Relaxed surfaces of CuSe (P63/mmc)

Miller indices refer to the conventional cell with roughly a = 4.0 Å, c = 17.5 Å. A slab's termination, or an adsorbate's site, needn't be the most stable one. Unless it was free, the lattice is the bulk crystal's, which may come from another functional.

A (0001) slab (6 Cu and 6 Se atoms), relaxed in RPBE with the first 9 atoms held:
12
Lattice="4.0784 0 0 -2.0392 3.532 0 0 0 29.4213" pbc="T T F"
Se 2.039 1.177 5.773
Cu 0 2.355 6.188
Cu 2.039 1.177 8.201
Se 0 0 9.052
Se 0 0 11.498
Cu 0 2.355 12.192
Cu 2.039 1.177 14.73
Se 0 2.355 14.73
Cu 0 2.355 17.267
Se 0 0 17.97
Se 0 0 20.485
Cu 2.039 1.177 20.657

A (0001) slab with O added as an adsorbate (18 Cu, 1 O and 18 Se atoms), relaxed in RPBE with the first 27 atoms held:
37
Lattice="0 7.0641 0 -6.1177 3.532 0 0 0 29.4213" pbc="T T F"
Se -2.039 1.177 5.773
Se -4.078 4.709 5.773
Se 0 4.709 5.773
Cu -4.078 2.355 6.188
Cu 0 2.355 6.188
Cu -2.039 5.887 6.188
Cu -2.039 1.177 8.201
Cu -4.078 4.709 8.201
Cu 0 4.709 8.201
Se 0 0 9.052
Se -2.039 3.532 9.052
Se -4.078 7.064 9.052
Se 0 0 11.498
Se -2.039 3.532 11.498
Se -4.078 7.064 11.498
Cu -4.078 2.355 12.192
Cu 0 2.355 12.192
Cu -2.039 5.887 12.192
Cu -2.039 1.177 14.73
Se -4.078 2.355 14.73
Se 0 2.355 14.73
Cu -4.078 4.709 14.73
Cu 0 4.709 14.73
Se -2.039 5.887 14.73
Cu -4.078 2.355 17.267
Cu 0 2.355 17.267
Cu -2.039 5.887 17.267
Se -2.1 3.567 17.991
Se 0 6.994 17.991
Se -4.018 7.099 17.991
Se -2.417 3.75 20.437
Se 0 6.627 20.437
Se -3.7 7.282 20.437
Cu -1.645 1.405 20.773
Cu 0 4.255 20.773
Cu -4.472 4.937 20.773
O 0 2.355 21.166

A (0001) slab with O added as an adsorbate (18 Cu, 1 O and 18 Se atoms), relaxed in RPBE with the first 24 atoms held:
37
Lattice="0 7.0641 0 -6.1177 3.532 0 0 0 29.4213" pbc="T T F"
Cu -2.039 1.177 6.269
Cu -4.078 4.709 6.269
Cu 0 4.709 6.269
Se 0 0 6.442
Se -2.039 3.532 6.442
Se -4.078 7.064 6.442
Se 0 0 8.96
Se -2.039 3.532 8.96
Se -4.078 7.064 8.96
Cu -4.078 2.355 9.654
Cu 0 2.355 9.654
Cu -2.039 5.887 9.654
Cu -2.039 1.177 12.192
Se -4.078 2.355 12.192
Se 0 2.355 12.192
Cu -4.078 4.709 12.192
Cu 0 4.709 12.192
Se -2.039 5.887 12.192
Cu -4.078 2.355 14.73
Cu 0 2.355 14.73
Cu -2.039 5.887 14.73
Se 0 0 15.423
Se -2.039 3.532 15.423
Se -4.078 7.064 15.423
Se -2.039 3.532 17.848
Se -4.078 7.064 17.848
Se 0 0 17.894
Cu -2.061 1.19 18.64
Cu -4.057 4.722 18.64
Cu 0 4.684 18.64
Se -2.4 1.385 21.037
Se 0 4.293 21.037
Se -3.718 4.917 21.037
Cu 0 1.92 21.313
Cu -4.455 2.572 21.313
Cu -1.663 6.104 21.313
O 0 0 21.588

A (0001) slab (18 Cu and 18 Se atoms), relaxed in RPBE with the first 24 atoms held:
36
Lattice="0 7.0641 0 -6.1177 3.532 0 0 0 29.4213" pbc="T T F"
Cu -2.039 1.177 6.269
Cu -4.078 4.709 6.269
Cu 0 4.709 6.269
Se 0 0 6.442
Se -2.039 3.532 6.442
Se -4.078 7.064 6.442
Se 0 0 8.96
Se -2.039 3.532 8.96
Se -4.078 7.064 8.96
Cu -4.078 2.355 9.654
Cu 0 2.355 9.654
Cu -2.039 5.887 9.654
Cu -2.039 1.177 12.192
Se -4.078 2.355 12.192
Se 0 2.355 12.192
Cu -4.078 4.709 12.192
Cu 0 4.709 12.192
Se -2.039 5.887 12.192
Cu -4.078 2.355 14.73
Cu 0 2.355 14.73
Cu -2.039 5.887 14.73
Se 0 0 15.423
Se -2.039 3.532 15.423
Se -4.078 7.064 15.423
Se 0 0 17.865
Se -2.039 3.532 17.865
Se -4.078 7.064 17.865
Cu -2.039 1.177 18.717
Cu -4.079 4.709 18.717
Cu 0 4.71 18.717
Cu -4.079 2.355 20.72
Cu 0 2.355 20.72
Cu -2.039 5.887 20.72
Se -2.039 1.177 21.141
Se -4.078 4.709 21.141
Se 0 4.709 21.141

A (0001) slab with CO added as an adsorbate (1 C, 18 Cu, 1 O and 18 Se atoms), relaxed in RPBE with the first 27 atoms held:
38
Lattice="0 7.0641 0 -6.1177 3.532 0 0 0 29.4213" pbc="T T F"
Se -2.039 1.177 5.773
Se -4.078 4.709 5.773
Se 0 4.709 5.773
Cu -4.078 2.355 6.188
Cu 0 2.355 6.188
Cu -2.039 5.887 6.188
Cu -2.039 1.177 8.201
Cu -4.078 4.709 8.201
Cu 0 4.709 8.201
Se 0 0 9.052
Se -2.039 3.532 9.052
Se -4.078 7.064 9.052
Se 0 0 11.498
Se -2.039 3.532 11.498
Se -4.078 7.064 11.498
Cu -4.078 2.355 12.192
Cu 0 2.355 12.192
Cu -2.039 5.887 12.192
Cu -2.039 1.177 14.73
Se -4.078 2.355 14.73
Se 0 2.355 14.73
Cu -4.078 4.709 14.73
Cu 0 4.709 14.73
Se -2.039 5.887 14.73
Cu -4.078 2.355 17.267
Cu 0 2.355 17.267
Cu -2.039 5.887 17.267
Se -6.108 3.538 17.961
Se -2.049 3.538 17.963
Se -4.078 7.052 17.964
Se -6.089 3.548 20.451
Se -2.066 3.549 20.453
Se -4.078 7.032 20.455
Cu -2.039 1.178 20.622
Cu -6.116 8.242 20.622
Cu -4.076 4.711 21.307
C -4.099 4.689 23.157
O -4.129 4.658 24.308

A (0001) slab with CO added as an adsorbate (1 C, 18 Cu, 1 O and 18 Se atoms), relaxed in RPBE with the first 24 atoms held:
38
Lattice="0 7.0641 0 -6.1177 3.532 0 0 0 29.4213" pbc="T T F"
Cu -2.039 1.177 6.269
Cu -4.078 4.709 6.269
Cu 0 4.709 6.269
Se 0 0 6.442
Se -2.039 3.532 6.442
Se -4.078 7.064 6.442
Se 0 0 8.96
Se -2.039 3.532 8.96
Se -4.078 7.064 8.96
Cu -4.078 2.355 9.654
Cu 0 2.355 9.654
Cu -2.039 5.887 9.654
Cu -2.039 1.177 12.192
Se -4.078 2.355 12.192
Se 0 2.355 12.192
Cu -4.078 4.709 12.192
Cu 0 4.709 12.192
Se -2.039 5.887 12.192
Cu -4.078 2.355 14.73
Cu 0 2.355 14.73
Cu -2.039 5.887 14.73
Se 0 0 15.423
Se -2.039 3.532 15.423
Se -4.078 7.064 15.423
Se -2.042 3.533 17.868
Se -4.076 7.066 17.868
Se 0 7.061 17.868
Cu -2.024 1.186 18.65
Cu -4.094 4.718 18.65
Cu 0 4.692 18.65
Se -1.995 1.203 21.066
Cu -4.078 2.355 21.145
Se -4.123 4.735 21.066
Se 0 4.658 21.066
Cu -2.039 5.887 21.145
Cu 0 2.355 22.003
C 0 2.355 23.878
O 0 2.355 25.026

A (0001) slab with H added as an adsorbate (18 Cu, 1 H and 18 Se atoms), relaxed in RPBE with the first 27 atoms held:
37
Lattice="0 7.0641 0 -6.1177 3.532 0 0 0 29.4213" pbc="T T F"
Se -2.039 1.177 5.773
Se -4.078 4.709 5.773
Se 0 4.709 5.773
Cu -4.078 2.355 6.188
Cu 0 2.355 6.188
Cu -2.039 5.887 6.188
Cu -2.039 1.177 8.201
Cu -4.078 4.709 8.201
Cu 0 4.709 8.201
Se 0 0 9.052
Se -2.039 3.532 9.052
Se -4.078 7.064 9.052
Se 0 0 11.498
Se -2.039 3.532 11.498
Se -4.078 7.064 11.498
Cu -4.078 2.355 12.192
Cu 0 2.355 12.192
Cu -2.039 5.887 12.192
Cu -2.039 1.177 14.73
Se -4.078 2.355 14.73
Se 0 2.355 14.73
Cu -4.078 4.709 14.73
Cu 0 4.709 14.73
Se -2.039 5.887 14.73
Cu -4.078 2.355 17.267
Cu 0 2.355 17.267
Cu -2.039 5.887 17.267
Se -2.039 3.532 17.941
Se -4.078 7.064 17.941
Se 0 0 18.034
Se -2.039 3.532 20.424
Se -4.078 7.064 20.424
Cu -1.99 1.149 20.765
Cu -4.128 4.681 20.765
Cu 0 4.766 20.765
Se 0 0 21.482
H 0 0 22.985

A (0001) slab with H added as an adsorbate (18 Cu, 1 H and 18 Se atoms), relaxed in RPBE with the first 24 atoms held:
37
Lattice="0 7.0641 0 -6.1177 3.532 0 0 0 29.4213" pbc="T T F"
Cu -2.039 1.177 6.269
Cu -4.078 4.709 6.269
Cu 0 4.709 6.269
Se 0 0 6.442
Se -2.039 3.532 6.442
Se -4.078 7.064 6.442
Se 0 0 8.96
Se -2.039 3.532 8.96
Se -4.078 7.064 8.96
Cu -4.078 2.355 9.654
Cu 0 2.355 9.654
Cu -2.039 5.887 9.654
Cu -2.039 1.177 12.192
Se -4.078 2.355 12.192
Se 0 2.355 12.192
Cu -4.078 4.709 12.192
Cu 0 4.709 12.192
Se -2.039 5.887 12.192
Cu -4.078 2.355 14.73
Cu 0 2.355 14.73
Cu -2.039 5.887 14.73
Se 0 0 15.423
Se -2.039 3.532 15.423
Se -4.078 7.064 15.423
Se -1.998 3.508 17.881
Se -0.041 7.04 17.881
Se -4.078 7.111 17.881
Cu -4.078 4.709 18.073
Cu -2.039 1.177 18.757
Cu 0 4.709 18.757
Cu -0.032 2.373 20.936
Cu -2.007 5.905 20.936
Cu -4.078 9.382 20.936
Se -2.039 1.177 21.189
Se -4.078 4.709 21.247
Se 0 4.709 21.189
H -4.078 4.709 22.739

A (0001) slab with H added as an adsorbate (18 Cu, 1 H and 18 Se atoms), relaxed in RPBE with the first 24 atoms held:
37
Lattice="0 7.0641 0 -6.1177 3.532 0 0 0 29.4213" pbc="T T F"
Cu -2.039 1.177 6.269
Cu -4.078 4.709 6.269
Cu 0 4.709 6.269
Se 0 0 6.442
Se -2.039 3.532 6.442
Se -4.078 7.064 6.442
Se 0 0 8.96
Se -2.039 3.532 8.96
Se -4.078 7.064 8.96
Cu -4.078 2.355 9.654
Cu 0 2.355 9.654
Cu -2.039 5.887 9.654
Cu -2.039 1.177 12.192
Se -4.078 2.355 12.192
Se 0 2.355 12.192
Cu -4.078 4.709 12.192
Cu 0 4.709 12.192
Se -2.039 5.887 12.192
Cu -4.078 2.355 14.73
Cu 0 2.355 14.73
Cu -2.039 5.887 14.73
Se 0 0 15.423
Se -2.039 3.532 15.423
Se -4.078 7.064 15.423
Se 0 0.035 17.882
Se -2.032 3.542 17.885
Se -4.086 7.074 17.885
Cu -4.064 4.681 18.738
Cu 0 4.749 18.678
Cu -2.054 8.213 18.738
Cu 0 1.326 20.433
Cu -2.104 5.624 20.463
Cu -4.013 9.156 20.463
H 0 3.144 21.084
Se -3.982 4.372 21.192
Se 0 4.689 21.176
Se -2.136 7.904 21.192

A (0001) slab with OH added as an adsorbate (18 Cu, 1 H, 1 O and 18 Se atoms), relaxed in RPBE with the first 27 atoms held:
38
Lattice="0 7.0641 0 -6.1177 3.532 0 0 0 29.4213" pbc="T T F"
Se -2.039 1.177 5.773
Se -4.078 4.709 5.773
Se 0 4.709 5.773
Cu -4.078 2.355 6.188
Cu 0 2.355 6.188
Cu -2.039 5.887 6.188
Cu -2.039 1.177 8.201
Cu -4.078 4.709 8.201
Cu 0 4.709 8.201
Se 0 0 9.052
Se -2.039 3.532 9.052
Se -4.078 7.064 9.052
Se 0 0 11.498
Se -2.039 3.532 11.498
Se -4.078 7.064 11.498
Cu -4.078 2.355 12.192
Cu 0 2.355 12.192
Cu -2.039 5.887 12.192
Cu -2.039 1.177 14.73
Se -4.078 2.355 14.73
Se 0 2.355 14.73
Cu -4.078 4.709 14.73
Cu 0 4.709 14.73
Se -2.039 5.887 14.73
Cu -4.078 2.355 17.267
Cu 0 2.355 17.267
Cu -2.039 5.887 17.267
Se -0.002 0.002 17.973
Se -2.042 3.527 17.976
Se -4.077 7.069 17.975
Se -0.049 7.09 20.423
Se -2.047 3.463 20.459
Se -4.025 7.101 20.454
Cu -4.084 4.709 20.637
Cu -0.004 4.709 20.638
Cu -2.141 1.245 21.443
O -1.722 7.982 23.217
H -2.389 8.318 23.838

A (0001) slab with OH added as an adsorbate (18 Cu, 1 H, 1 O and 18 Se atoms), relaxed in RPBE with the first 27 atoms held:
38
Lattice="0 7.0641 0 -6.1177 3.532 0 0 0 29.4213" pbc="T T F"
Se -2.039 1.177 5.773
Se -4.078 4.709 5.773
Se 0 4.709 5.773
Cu -4.078 2.355 6.188
Cu 0 2.355 6.188
Cu -2.039 5.887 6.188
Cu -2.039 1.177 8.201
Cu -4.078 4.709 8.201
Cu 0 4.709 8.201
Se 0 0 9.052
Se -2.039 3.532 9.052
Se -4.078 7.064 9.052
Se 0 0 11.498
Se -2.039 3.532 11.498
Se -4.078 7.064 11.498
Cu -4.078 2.355 12.192
Cu 0 2.355 12.192
Cu -2.039 5.887 12.192
Cu -2.039 1.177 14.73
Se -4.078 2.355 14.73
Se 0 2.355 14.73
Cu -4.078 4.709 14.73
Cu 0 4.709 14.73
Se -2.039 5.887 14.73
Cu -4.078 2.355 17.267
Cu 0 2.355 17.267
Cu -2.039 5.887 17.267
Se -0.006 0.005 17.97
Se -2.033 3.537 17.969
Se -4.078 7.056 17.991
Se -6.069 3.6 20.424
Se -2.084 3.6 20.423
Se -4.077 7.046 20.49
Cu -2.028 1.217 20.648
Cu -0.008 4.75 20.649
Cu -4.071 4.866 21.413
O -4.081 3.917 23.022
H -4.112 4.515 23.788

A (0001) slab with H added as an adsorbate (18 Cu, 1 H and 18 Se atoms), relaxed in r2SCAN with the first 27 atoms held:
37
Lattice="0 6.902 0 -5.9773 3.451 0 0 0 29.0221" pbc="T T F"
Se -1.992 1.15 5.754
Se -3.985 4.601 5.754
Se 0 4.601 5.754
Cu -3.985 2.301 6.194
Cu 0 2.301 6.194
Cu -1.992 5.752 6.194
Cu -1.992 1.15 8.138
Cu -3.985 4.601 8.138
Cu 0 4.601 8.138
Se 0 0 8.955
Se -1.992 3.451 8.955
Se -3.985 6.902 8.955
Se 0 0 11.36
Se -1.992 3.451 11.36
Se -3.985 6.902 11.36
Cu -3.985 2.301 12.027
Cu 0 2.301 12.027
Cu -1.992 5.752 12.027
Cu -1.992 1.15 14.495
Se -3.985 2.301 14.495
Se 0 2.301 14.495
Cu -3.985 4.601 14.495
Cu 0 4.601 14.495
Se -1.992 5.752 14.495
Cu -3.985 2.301 16.964
Cu 0 2.301 16.964
Cu -1.992 5.752 16.964
Se -1.982 3.465 17.604
Se -3.992 6.886 17.604
Se -0.062 0.036 17.792
Cu -1.372 0.792 19.854
Se -1.627 3.199 20.008
Se -3.584 6.711 20.008
Cu -3.653 4.375 20.361
Cu -5.615 7.878 20.361
Se -5.566 3.213 21.113
H -5.506 3.179 22.596

A (0001) slab with H added as an adsorbate (18 Cu, 1 H and 18 Se atoms), relaxed in r2SCAN with the first 24 atoms held:
37
Lattice="0 6.902 0 -5.9773 3.451 0 0 0 29.0221" pbc="T T F"
Cu -1.992 1.15 6.286
Cu -3.985 4.601 6.286
Cu 0 4.601 6.286
Se 0 0 6.414
Se -1.992 3.451 6.414
Se -3.985 6.902 6.414
Se 0 0 8.891
Se -1.992 3.451 8.891
Se -3.985 6.902 8.891
Cu -3.985 2.301 9.558
Cu 0 2.301 9.558
Cu -1.992 5.752 9.558
Cu -1.992 1.15 12.027
Se -3.985 2.301 12.027
Se 0 2.301 12.027
Cu -3.985 4.601 12.027
Cu 0 4.601 12.027
Se -1.992 5.752 12.027
Cu -3.985 2.301 14.495
Cu 0 2.301 14.495
Cu -1.992 5.752 14.495
Se 0 0 15.162
Se -1.992 3.451 15.162
Se -3.985 6.902 15.162
Se -2.003 3.435 17.585
Se -4.017 6.884 17.582
Se -0.019 6.9 17.585
Cu -3.966 4.589 18.402
Cu -0.001 4.624 18.402
Cu -2.029 8.031 18.359
Cu -5.12 6.247 19.991
Cu -3.754 2.505 20.099
Cu -1.7 5.85 20.099
H -0.609 1.949 20.701
Se -1.936 1.183 20.808
Se -3.635 4.712 20.811
Se -5.706 8.3 20.811

A (0001) slab (18 Cu and 18 Se atoms), relaxed in r2SCAN with the first 27 atoms held:
36
Lattice="0 6.902 0 -5.9773 3.451 0 0 0 29.0221" pbc="T T F"
Se -1.992 1.15 5.754
Se -3.985 4.601 5.754
Se 0 4.601 5.754
Cu -3.985 2.301 6.194
Cu 0 2.301 6.194
Cu -1.992 5.752 6.194
Cu -1.992 1.15 8.138
Cu -3.985 4.601 8.138
Cu 0 4.601 8.138
Se 0 0 8.955
Se -1.992 3.451 8.955
Se -3.985 6.902 8.955
Se 0 0 11.36
Se -1.992 3.451 11.36
Se -3.985 6.902 11.36
Cu -3.985 2.301 12.027
Cu 0 2.301 12.027
Cu -1.992 5.752 12.027
Cu -1.992 1.15 14.495
Se -3.985 2.301 14.495
Se 0 2.301 14.495
Cu -3.985 4.601 14.495
Cu 0 4.601 14.495
Se -1.992 5.752 14.495
Cu -3.985 2.301 16.964
Cu 0 2.301 16.964
Cu -1.992 5.752 16.964
Se -1.991 3.464 17.596
Se -3.995 6.894 17.596
Se -0.059 0.034 17.718
Cu -1.322 0.763 19.745
Se -1.654 3.236 19.982
Se -3.629 6.716 19.982
Cu -3.741 4.354 20.306
Cu -5.641 7.965 20.306
Se -5.624 3.247 21.021

A (0001) slab (18 Cu and 18 Se atoms), relaxed in HSE06+D4 with the first 27 atoms held:
36
Lattice="0 6.902 0 -5.9773 3.451 0 0 0 29.0221" pbc="T T F"
Se -1.992 1.15 5.754
Se -3.985 4.601 5.754
Se 0 4.601 5.754
Cu -3.985 2.301 6.194
Cu 0 2.301 6.194
Cu -1.992 5.752 6.194
Cu -1.992 1.15 8.138
Cu -3.985 4.601 8.138
Cu 0 4.601 8.138
Se 0 0 8.955
Se -1.992 3.451 8.955
Se -3.985 6.902 8.955
Se 0 0 11.36
Se -1.992 3.451 11.36
Se -3.985 6.902 11.36
Cu -3.985 2.301 12.027
Cu 0 2.301 12.027
Cu -1.992 5.752 12.027
Cu -1.992 1.15 14.495
Se -3.985 2.301 14.495
Se 0 2.301 14.495
Cu -3.985 4.601 14.495
Cu 0 4.601 14.495
Se -1.992 5.752 14.495
Cu -3.985 2.301 16.964
Cu 0 2.301 16.964
Cu -1.992 5.752 16.964
Se 0 0 17.634
Se -1.992 3.451 17.634
Se -3.985 6.902 17.634
Se 0 0 20.027
Se -1.992 3.451 20.027
Se -3.985 6.902 20.027
Cu -1.992 1.15 20.17
Cu -3.985 4.601 20.17
Cu 0 4.601 20.17

A (0001) slab with H added as an adsorbate (18 Cu, 1 H and 18 Se atoms), relaxed in HSE06+D4 with the first 27 atoms held:
37
Lattice="0 6.902 0 -5.9773 3.451 0 0 0 29.0221" pbc="T T F"
Se -1.992 1.15 5.754
Se -3.985 4.601 5.754
Se 0 4.601 5.754
Cu -3.985 2.301 6.194
Cu 0 2.301 6.194
Cu -1.992 5.752 6.194
Cu -1.992 1.15 8.138
Cu -3.985 4.601 8.138
Cu 0 4.601 8.138
Se 0 0 8.955
Se -1.992 3.451 8.955
Se -3.985 6.902 8.955
Se 0 0 11.36
Se -1.992 3.451 11.36
Se -3.985 6.902 11.36
Cu -3.985 2.301 12.027
Cu 0 2.301 12.027
Cu -1.992 5.752 12.027
Cu -1.992 1.15 14.495
Se -3.985 2.301 14.495
Se 0 2.301 14.495
Cu -3.985 4.601 14.495
Cu 0 4.601 14.495
Se -1.992 5.752 14.495
Cu -3.985 2.301 16.964
Cu 0 2.301 16.964
Cu -1.992 5.752 16.964
Se -1.979 3.465 17.576
Se -3.99 6.883 17.576
Se -0.041 0.024 17.793
Cu -1.461 0.843 19.773
Se -1.743 3.267 19.909
Se -3.7 6.778 19.909
Cu -3.8 4.423 20.254
Cu -5.73 7.982 20.254
Se -5.683 3.281 21.082
H -5.614 3.241 22.562

A (0001) slab (6 Cu and 6 Se atoms), relaxed in r2SCAN with the first 4 atoms held:
12
Lattice="3.9849 0 0 -1.9924 3.451 0 0 0 29.0221" pbc="T T F"
Se 0 0 12.61
Cu 0 2.301 13.277
Cu 1.992 1.15 15.745
Se 0 2.301 15.745
Se 1.992 1.15 7.007
Cu 0 2.301 7.442
Cu 1.992 1.15 9.391
Se 0 0 10.21
Cu 0 2.301 18.167
Se 0 0 18.873
Se 0 0 21.347
Cu 1.992 1.15 21.473

A (11-20) slab (36 Cu and 36 Se atoms), relaxed in r2SCAN with the first 24 atoms held:
72
Lattice="6.902 0 0 0 17.3507 0 0 0 24.1022" pbc="T T F"
Se 0 1.202 11.055
Cu 4.601 1.869 11.055
Cu 2.301 4.338 11.055
Se 4.601 4.338 11.055
Cu 4.601 6.806 11.055
Se 0 7.473 11.055
Se 0 9.878 11.055
Cu 2.301 10.544 11.055
Se 2.301 13.013 11.055
Cu 4.601 13.013 11.055
Cu 2.301 15.482 11.055
Se 0 16.149 11.055
Se 3.451 1.202 13.047
Cu 1.15 1.869 13.047
Se 1.15 4.338 13.047
Cu 5.752 4.338 13.047
Cu 1.15 6.806 13.047
Se 3.451 7.473 13.047
Se 3.451 9.878 13.047
Cu 5.752 10.544 13.047
Cu 1.15 13.013 13.047
Se 5.752 13.013 13.047
Cu 5.752 15.482 13.047
Se 3.451 16.149 13.047
Se 4.814 4.338 6.593
Se 2.088 13.013 6.593
Se 0.054 1.177 7.069
Se 0.054 7.499 7.069
Se 6.848 9.852 7.069
Se 6.848 16.174 7.069
Cu 4.907 2.204 7.626
Cu 4.907 6.472 7.626
Cu 1.995 10.879 7.626
Cu 1.995 15.147 7.626
Cu 3.14 4.338 8.152
Cu 3.762 13.013 8.152
Cu 5.563 4.338 8.89
Cu 1.339 13.013 8.89
Cu 1.109 1.882 9.046
Cu 1.109 6.793 9.046
Cu 5.793 10.558 9.046
Cu 5.793 15.468 9.046
Se 3.411 1.215 9.1
Se 1.047 4.338 9.099
Se 3.411 7.46 9.1
Se 3.491 9.89 9.1
Se 5.855 13.013 9.099
Se 3.491 16.136 9.1
Se 6.862 1.215 15.002
Se 4.498 4.338 15.003
Se 6.862 7.46 15.002
Se 0.04 9.89 15.002
Se 2.404 13.013 15.003
Se 0.04 16.136 15.002
Cu 4.56 1.882 15.056
Cu 4.56 6.793 15.056
Cu 2.342 10.558 15.056
Cu 2.342 15.468 15.056
Cu 2.112 4.338 15.213
Cu 4.79 13.013 15.213
Cu 6.591 4.338 15.95
Cu 0.311 13.013 15.95
Cu 1.456 2.204 16.476
Cu 1.456 6.472 16.476
Cu 5.446 10.879 16.476
Cu 5.446 15.147 16.476
Se 3.505 1.177 17.033
Se 3.505 7.499 17.033
Se 3.397 9.852 17.033
Se 3.397 16.174 17.033
Se 1.363 4.338 17.509
Se 5.539 13.013 17.509

A (21-30) slab (48 Cu and 48 Se atoms), relaxed in r2SCAN with the first 40 atoms held:
96
Lattice="10.543 0 0 0 17.3507 0 0 0 25.0096" pbc="T T F"
Se 9.79 1.202 10.548
Se 9.79 7.473 10.548
Se 9.79 9.878 10.548
Se 9.79 16.149 10.548
Cu 1.506 4.338 10.983
Cu 1.506 10.544 10.983
Se 1.506 13.013 10.983
Cu 1.506 15.482 10.983
Cu 3.765 1.869 11.418
Se 3.765 4.338 11.418
Cu 3.765 6.806 11.418
Cu 3.765 13.013 11.418
Se 6.025 1.202 11.853
Se 6.025 7.473 11.853
Se 6.025 9.878 11.853
Se 6.025 16.149 11.853
Cu 8.284 4.338 12.287
Cu 8.284 10.544 12.287
Se 8.284 13.013 12.287
Cu 8.284 15.482 12.287
Cu 0 1.869 12.722
Se 0 4.338 12.722
Cu 0 6.806 12.722
Cu 0 13.013 12.722
Se 2.259 1.202 13.157
Se 2.259 7.473 13.157
Se 2.259 9.878 13.157
Se 2.259 16.149 13.157
Cu 4.518 4.338 13.592
Cu 4.518 10.544 13.592
Se 4.518 13.013 13.592
Cu 4.518 15.482 13.592
Cu 6.778 1.869 14.027
Se 6.778 4.338 14.027
Cu 6.778 6.806 14.027
Cu 6.778 13.013 14.027
Se 9.037 1.202 14.461
Se 9.037 7.473 14.461
Se 9.037 9.878 14.461
Se 9.037 16.149 14.461
Se 4.454 4.338 7.17
Se 8.783 13.013 7.831
Se 6.851 1.141 7.982
Se 6.851 7.534 7.982
Se 6.624 9.873 8.002
Se 6.624 16.153 8.002
Cu 4.784 2.197 8.092
Cu 4.784 6.478 8.092
Se 0.464 4.338 8.246
Cu 2.721 4.338 8.734
Cu 8.571 10.887 8.852
Cu 8.571 15.139 8.852
Se 2.954 9.91 9.238
Se 2.954 16.116 9.238
Se 3.029 1.152 9.28
Se 3.029 7.524 9.28
Cu 0.961 2.306 9.368
Cu 0.961 6.37 9.368
Cu 5.109 4.338 9.477
Cu 10.228 13.013 9.57
Cu 5.161 10.601 9.725
Se 5.257 13.013 9.657
Cu 5.161 15.425 9.725
Cu 7.594 13.013 9.95
Cu 7.513 1.878 10.118
Se 7.4 4.338 10.109
Cu 7.513 6.798 10.118
Cu 9.743 4.338 10.203
Cu 9.084 13.013 14.807
Cu 0.771 10.553 14.891
Se 0.884 13.013 14.901
Cu 0.771 15.473 14.891
Cu 0.69 4.338 15.06
Cu 3.123 1.926 15.285
Cu 3.123 6.749 15.285
Se 3.027 4.338 15.353
Cu 8.599 4.338 15.439
Cu 3.175 13.013 15.533
Cu 7.323 10.981 15.642
Cu 7.323 15.045 15.642
Se 5.255 9.827 15.729
Se 5.255 16.199 15.729
Se 5.329 1.235 15.772
Se 5.329 7.44 15.772
Cu 10.255 2.211 16.157
Cu 10.255 6.464 16.157
Cu 5.563 13.013 16.276
Se 7.82 13.013 16.763
Cu 3.5 10.873 16.918
Cu 3.5 15.153 16.918
Se 1.66 1.197 17.007
Se 1.66 7.478 17.007
Se 1.433 9.817 17.028
Se 1.433 16.21 17.028
Se 10.044 4.338 17.179
Se 3.83 13.013 17.84

A (11-21) slab (36 Cu and 36 Se atoms), relaxed in r2SCAN with the first 28 atoms held:
72
Lattice="6.902 0 0 3.451 17.4647 0 0 0 25.7349" pbc="T T F"
Se 6.902 9.358 10.671
Cu 2.301 10.021 10.747
Cu 4.601 12.473 11.029
Se 9.203 12.473 11.029
Cu 9.203 14.926 11.31
Se 6.902 15.588 11.387
Se 3.451 0.512 11.661
Cu 1.15 1.175 11.737
Se 1.15 3.627 12.019
Cu 5.752 3.627 12.019
Cu 8.052 6.08 12.3
Se 3.451 6.742 12.376
Se 3.451 9.131 12.651
Cu 5.752 9.794 12.727
Se 5.752 12.246 13.008
Cu 8.052 12.246 13.008
Cu 5.752 14.699 13.29
Se 3.451 15.361 13.366
Se 6.902 0.285 13.64
Cu 4.601 0.948 13.716
Cu 2.301 3.4 13.998
Se 4.601 3.4 13.998
Cu 4.601 5.853 14.28
Se 6.902 6.515 14.356
Se 6.902 8.904 14.63
Cu 2.301 9.566 14.706
Cu 4.601 12.019 14.988
Se 9.203 12.019 14.988
Se 9.229 12.961 6.736
Se 6.802 15.999 7.499
Se 1.391 4.1 7.559
Se 3.5 0.878 7.7
Cu 8.9 15.012 7.752
Cu 4.007 13.53 8.16
Cu 1.471 1.874 8.357
Se 3.399 7.201 8.416
Se 3.19 9.55 8.603
Cu 1.367 6.085 8.848
Cu 8.325 12.668 8.844
Se 5.924 12.591 9.039
Cu 6.602 3.902 9.09
Cu 5.692 15.023 9.401
Se 3.431 15.823 9.429
Cu 5.131 10.38 9.535
Se 6.856 0.796 9.729
Cu 4.544 1.429 9.731
Cu 2.123 3.854 9.862
Se 4.515 3.869 10.064
Cu 4.517 6.316 10.275
Se 6.833 6.949 10.45
Cu 9.249 14.48 15.287
Se 6.954 15.153 15.288
Se 3.401 0.097 15.579
Cu 1.095 0.766 15.715
Se 1.05 3.224 15.95
Cu 5.565 3.174 16.155
Cu 7.268 11.75 16.224
Cu 7.941 5.666 16.343
Se 3.354 6.313 16.26
Cu 5.385 14.023 16.539
Se 3.477 8.695 16.601
Cu 5.712 9.55 16.632
Cu 3.135 3.025 16.895
Cu 8.135 9.289 16.93
Cu 4.878 0.919 17.17
Se 5.281 11.815 17.331
Se 3.374 14.962 17.341
Cu 4.812 5.141 17.631
Se 3.476 17.304 17.59
Se 6.816 6.175 18.332
Se 4.816 2.919 18.443
Se 6.708 8.521 18.592
